Relaxed surfaces of Pt5Cu6 (R-3m)

Miller indices refer to the conventional cell with roughly a = 2.7 Å, c = 69.9 Å. A slab's termination, or an adsorbate's site, needn't be the most stable one. Unless it was free, the lattice is the bulk crystal's, which may come from another functional.

A (0001) slab (6 Cu and 5 Pt atoms), relaxed in RPBE with the first 5 atoms held:
11
Lattice="2.7485 0 0 -1.3742 2.3802 0 0 0 35.8944" pbc="T T F"
Pt 0 0 5.887
Cu 1.374 0.793 8.042
Pt 0 1.587 10.227
Cu 0 0 12.411
Pt 1.374 0.793 14.594
Cu 0 1.587 16.774
Pt 0 0 18.958
Cu 1.374 0.793 21.136
Pt 0 1.587 23.322
Cu 0 0 25.508
Cu 1.374 0.793 27.494

A (0001) slab with O added as an adsorbate (42 Cu, 1 O and 35 Pt atoms), relaxed in RPBE with the first 35 atoms held:
78
Lattice="-1.3742 7.1407 0 -6.8712 2.3802 0 0 0 35.8944" pbc="T T F"
Pt 0 0 5.887
Pt -4.123 2.38 5.887
Pt -1.374 2.38 5.887
Pt -5.497 4.76 5.887
Pt -2.748 4.76 5.887
Pt -6.871 7.141 5.887
Pt -4.123 7.141 5.887
Cu -1.374 0.793 8.042
Cu -5.497 3.174 8.042
Cu -2.748 3.174 8.042
Cu -6.871 5.554 8.042
Cu -4.123 5.554 8.042
Cu -1.374 5.554 8.042
Cu -5.497 7.934 8.042
Pt -2.748 1.587 10.227
Pt -6.871 3.967 10.227
Pt -4.123 3.967 10.227
Pt -1.374 3.967 10.227
Pt -5.497 6.347 10.227
Pt -2.748 6.347 10.227
Pt -6.871 8.728 10.227
Cu 0 0 12.411
Cu -4.123 2.38 12.411
Cu -1.374 2.38 12.411
Cu -5.497 4.76 12.411
Cu -2.748 4.76 12.411
Cu -6.871 7.141 12.411
Cu -4.123 7.141 12.411
Pt -1.374 0.793 14.594
Pt -5.497 3.174 14.594
Pt -2.748 3.174 14.594
Pt -6.871 5.554 14.594
Pt -4.123 5.554 14.594
Pt -1.374 5.554 14.594
Pt -5.497 7.934 14.594
Cu -2.75 1.588 16.777
Cu -6.871 3.967 16.777
Cu -4.123 3.967 16.777
Cu -1.374 3.967 16.779
Cu -5.498 6.345 16.777
Cu -2.747 6.348 16.777
Cu -6.871 8.728 16.777
Pt 0 -0.001 18.965
Pt -4.122 2.381 18.965
Pt -1.374 2.379 18.966
Pt -5.498 4.761 18.965
Pt -2.749 4.761 18.966
Pt -6.87 7.141 18.966
Pt -4.123 7.141 18.962
Cu -1.371 0.791 21.146
Cu -2.75 3.179 21.148
Cu -6.875 5.55 21.148
Cu -4.126 5.552 21.146
Cu -1.369 5.552 21.148
Cu -5.497 7.938 21.146
Cu -5.497 3.174 21.154
Pt -2.747 1.59 23.326
Pt -6.874 3.964 23.343
Pt -4.124 3.971 23.343
Pt -1.374 3.967 23.347
Pt -5.5 6.347 23.326
Pt -2.746 6.345 23.326
Pt -6.867 8.727 23.343
Cu -4.086 2.413 25.531
Cu -1.378 2.377 25.535
Cu -5.543 4.776 25.531
Cu -2.75 4.766 25.535
Cu -6.866 7.139 25.535
Cu -4.123 7.141 25.496
Cu -1.364 7.093 25.531
Cu -1.365 0.709 27.471
Cu -5.497 3.174 27.474
Cu -4.201 5.588 27.471
Cu -5.428 7.985 27.471
Cu -2.812 3.156 27.6
Cu -6.825 5.508 27.6
Cu -1.358 5.617 27.6
O -1.374 3.967 28.565

A (0001) slab with O added as an adsorbate (42 Cu, 1 O and 35 Pt atoms), relaxed in RPBE with the first 35 atoms held:
78
Lattice="-1.3742 7.1407 0 -6.8712 2.3802 0 0 0 35.8944" pbc="T T F"
Pt 0 0 5.887
Pt -4.123 2.38 5.887
Pt -1.374 2.38 5.887
Pt -5.497 4.76 5.887
Pt -2.748 4.76 5.887
Pt -6.871 7.141 5.887
Pt -4.123 7.141 5.887
Cu -1.374 0.793 8.042
Cu -5.497 3.174 8.042
Cu -2.748 3.174 8.042
Cu -6.871 5.554 8.042
Cu -4.123 5.554 8.042
Cu -1.374 5.554 8.042
Cu -5.497 7.934 8.042
Pt -2.748 1.587 10.227
Pt -6.871 3.967 10.227
Pt -4.123 3.967 10.227
Pt -1.374 3.967 10.227
Pt -5.497 6.347 10.227
Pt -2.748 6.347 10.227
Pt -6.871 8.728 10.227
Cu 0 0 12.411
Cu -4.123 2.38 12.411
Cu -1.374 2.38 12.411
Cu -5.497 4.76 12.411
Cu -2.748 4.76 12.411
Cu -6.871 7.141 12.411
Cu -4.123 7.141 12.411
Pt -1.374 0.793 14.594
Pt -5.497 3.174 14.594
Pt -2.748 3.174 14.594
Pt -6.871 5.554 14.594
Pt -4.123 5.554 14.594
Pt -1.374 5.554 14.594
Pt -5.497 7.934 14.594
Cu -2.748 1.586 16.777
Cu -6.871 3.968 16.776
Cu -4.124 3.967 16.777
Cu -1.373 3.968 16.777
Cu -5.497 6.347 16.777
Cu -2.749 6.347 16.776
Cu -6.871 8.727 16.776
Pt 0 0 18.964
Pt -4.123 2.38 18.963
Pt -1.374 2.38 18.963
Pt -5.497 4.761 18.967
Pt -2.748 4.76 18.963
Pt -6.871 7.141 18.967
Pt -4.123 7.14 18.967
Cu -1.373 0.795 21.146
Cu -5.496 3.172 21.146
Cu -2.748 3.174 21.147
Cu -6.869 5.553 21.149
Cu -4.123 5.556 21.149
Cu -1.376 5.554 21.146
Cu -5.498 7.933 21.149
Pt -2.751 1.588 23.334
Pt -6.873 3.97 23.332
Pt -4.12 3.969 23.334
Pt -1.374 3.964 23.334
Pt -2.75 6.345 23.332
Pt -6.868 8.728 23.332
Pt -5.497 6.347 23.35
Cu 0 0 25.516
Cu -1.38 2.345 25.531
Cu -4.151 2.403 25.531
Cu -5.501 4.725 25.526
Cu -2.715 4.773 25.531
Cu -6.9 7.162 25.526
Cu -4.09 7.155 25.526
Cu -2.748 3.174 27.471
Cu -4.184 5.505 27.472
Cu -6.883 5.632 27.472
Cu -5.424 7.906 27.472
Cu -1.417 0.828 27.615
Cu -5.446 3.193 27.615
Cu -1.383 5.5 27.615
O 0 0 28.608

A (0001) slab with O2H added as an adsorbate (42 Cu, 1 H, 2 O and 35 Pt atoms), relaxed in RPBE with the first 35 atoms held:
80
Lattice="-1.3742 7.1407 0 -6.8712 2.3802 0 0 0 35.8944" pbc="T T F"
Pt 0 0 5.887
Pt -4.123 2.38 5.887
Pt -1.374 2.38 5.887
Pt -5.497 4.76 5.887
Pt -2.748 4.76 5.887
Pt -6.871 7.141 5.887
Pt -4.123 7.141 5.887
Cu -1.374 0.793 8.042
Cu -5.497 3.174 8.042
Cu -2.748 3.174 8.042
Cu -6.871 5.554 8.042
Cu -4.123 5.554 8.042
Cu -1.374 5.554 8.042
Cu -5.497 7.934 8.042
Pt -2.748 1.587 10.227
Pt -6.871 3.967 10.227
Pt -4.123 3.967 10.227
Pt -1.374 3.967 10.227
Pt -5.497 6.347 10.227
Pt -2.748 6.347 10.227
Pt -6.871 8.728 10.227
Cu 0 0 12.411
Cu -4.123 2.38 12.411
Cu -1.374 2.38 12.411
Cu -5.497 4.76 12.411
Cu -2.748 4.76 12.411
Cu -6.871 7.141 12.411
Cu -4.123 7.141 12.411
Pt -1.374 0.793 14.594
Pt -5.497 3.174 14.594
Pt -2.748 3.174 14.594
Pt -6.871 5.554 14.594
Pt -4.123 5.554 14.594
Pt -1.374 5.554 14.594
Pt -5.497 7.934 14.594
Cu -2.745 1.587 16.776
Cu -6.868 3.967 16.776
Cu -4.119 3.967 16.776
Cu -1.371 3.967 16.778
Cu -5.493 6.347 16.776
Cu -2.744 6.347 16.776
Cu -6.867 8.727 16.776
Pt -6.864 2.38 18.962
Pt -4.115 2.381 18.962
Pt -1.367 2.38 18.964
Pt -5.49 4.761 18.962
Pt -2.742 4.761 18.963
Pt -6.863 7.141 18.964
Pt -4.116 7.141 18.962
Cu -1.362 0.792 21.145
Cu -2.746 3.176 21.145
Cu -6.861 5.547 21.145
Cu -4.114 5.55 21.146
Cu -1.36 5.557 21.145
Cu -5.489 7.936 21.145
Cu -5.487 3.173 21.15
Pt -2.733 1.588 23.325
Pt -6.862 3.962 23.34
Pt -4.113 3.97 23.344
Pt -1.362 3.966 23.324
Pt -5.488 6.347 23.326
Pt -2.736 6.342 23.328
Pt -6.854 8.726 23.341
Cu -4.084 2.398 25.526
Cu -1.362 2.399 25.537
Cu -2.708 4.746 25.541
Cu -5.517 4.771 25.526
Cu -6.876 7.124 25.536
Cu -4.109 7.139 25.495
Cu -8.225 9.487 25.527
Cu -1.366 0.734 27.469
Cu -5.477 3.174 27.491
Cu -4.147 5.579 27.465
Cu -5.435 7.948 27.469
Cu -2.824 3.118 27.56
Cu -6.777 5.491 27.56
Cu -1.334 5.655 27.563
O -1.355 3.959 28.736
O -1.215 3.867 30.281
H -2.024 4.349 30.544

A (0001) slab with O2H added as an adsorbate (42 Cu, 1 H, 2 O and 35 Pt atoms), relaxed in RPBE with the first 35 atoms held:
80
Lattice="-1.3742 7.1407 0 -6.8712 2.3802 0 0 0 35.8944" pbc="T T F"
Pt 0 0 5.887
Pt -4.123 2.38 5.887
Pt -1.374 2.38 5.887
Pt -5.497 4.76 5.887
Pt -2.748 4.76 5.887
Pt -6.871 7.141 5.887
Pt -4.123 7.141 5.887
Cu -1.374 0.793 8.042
Cu -5.497 3.174 8.042
Cu -2.748 3.174 8.042
Cu -6.871 5.554 8.042
Cu -4.123 5.554 8.042
Cu -1.374 5.554 8.042
Cu -5.497 7.934 8.042
Pt -2.748 1.587 10.227
Pt -6.871 3.967 10.227
Pt -4.123 3.967 10.227
Pt -1.374 3.967 10.227
Pt -5.497 6.347 10.227
Pt -2.748 6.347 10.227
Pt -6.871 8.728 10.227
Cu 0 0 12.411
Cu -4.123 2.38 12.411
Cu -1.374 2.38 12.411
Cu -5.497 4.76 12.411
Cu -2.748 4.76 12.411
Cu -6.871 7.141 12.411
Cu -4.123 7.141 12.411
Pt -1.374 0.793 14.594
Pt -5.497 3.174 14.594
Pt -2.748 3.174 14.594
Pt -6.871 5.554 14.594
Pt -4.123 5.554 14.594
Pt -1.374 5.554 14.594
Pt -5.497 7.934 14.594
Cu -2.746 1.591 16.776
Cu -6.869 3.971 16.776
Cu -4.121 3.971 16.775
Cu -1.372 3.971 16.776
Cu -5.494 6.351 16.776
Cu -2.747 6.351 16.776
Cu -6.869 8.732 16.776
Pt -6.867 2.388 18.962
Pt -4.119 2.388 18.962
Pt -1.37 2.387 18.962
Pt -5.493 4.768 18.962
Pt -2.745 4.768 18.962
Pt -6.867 7.148 18.961
Pt -4.118 7.148 18.962
Cu -1.369 0.804 21.145
Cu -5.487 3.189 21.146
Cu -2.749 3.186 21.146
Cu -6.866 5.562 21.142
Cu -4.115 5.558 21.145
Cu -1.37 5.567 21.142
Cu -5.489 7.945 21.142
Pt -2.738 1.602 23.331
Pt -6.864 3.976 23.332
Pt -1.366 3.979 23.32
Pt -5.489 6.361 23.32
Pt -2.745 6.362 23.332
Pt -6.865 8.74 23.321
Pt -4.116 3.981 23.351
Cu -4.127 2.362 25.518
Cu -1.345 2.412 25.523
Cu -5.518 4.804 25.52
Cu -2.698 4.785 25.518
Cu -6.859 7.152 25.53
Cu -4.149 7.168 25.524
Cu -8.231 9.503 25.526
Cu -1.368 0.801 27.479
Cu -5.484 3.243 27.471
Cu -2.785 3.168 27.469
Cu -4.068 5.543 27.465
Cu -6.882 5.477 27.564
Cu -1.422 5.611 27.562
Cu -5.413 7.997 27.563
O -6.864 7.154 28.783
O -7.031 7.234 30.322
H -6.198 6.802 30.593
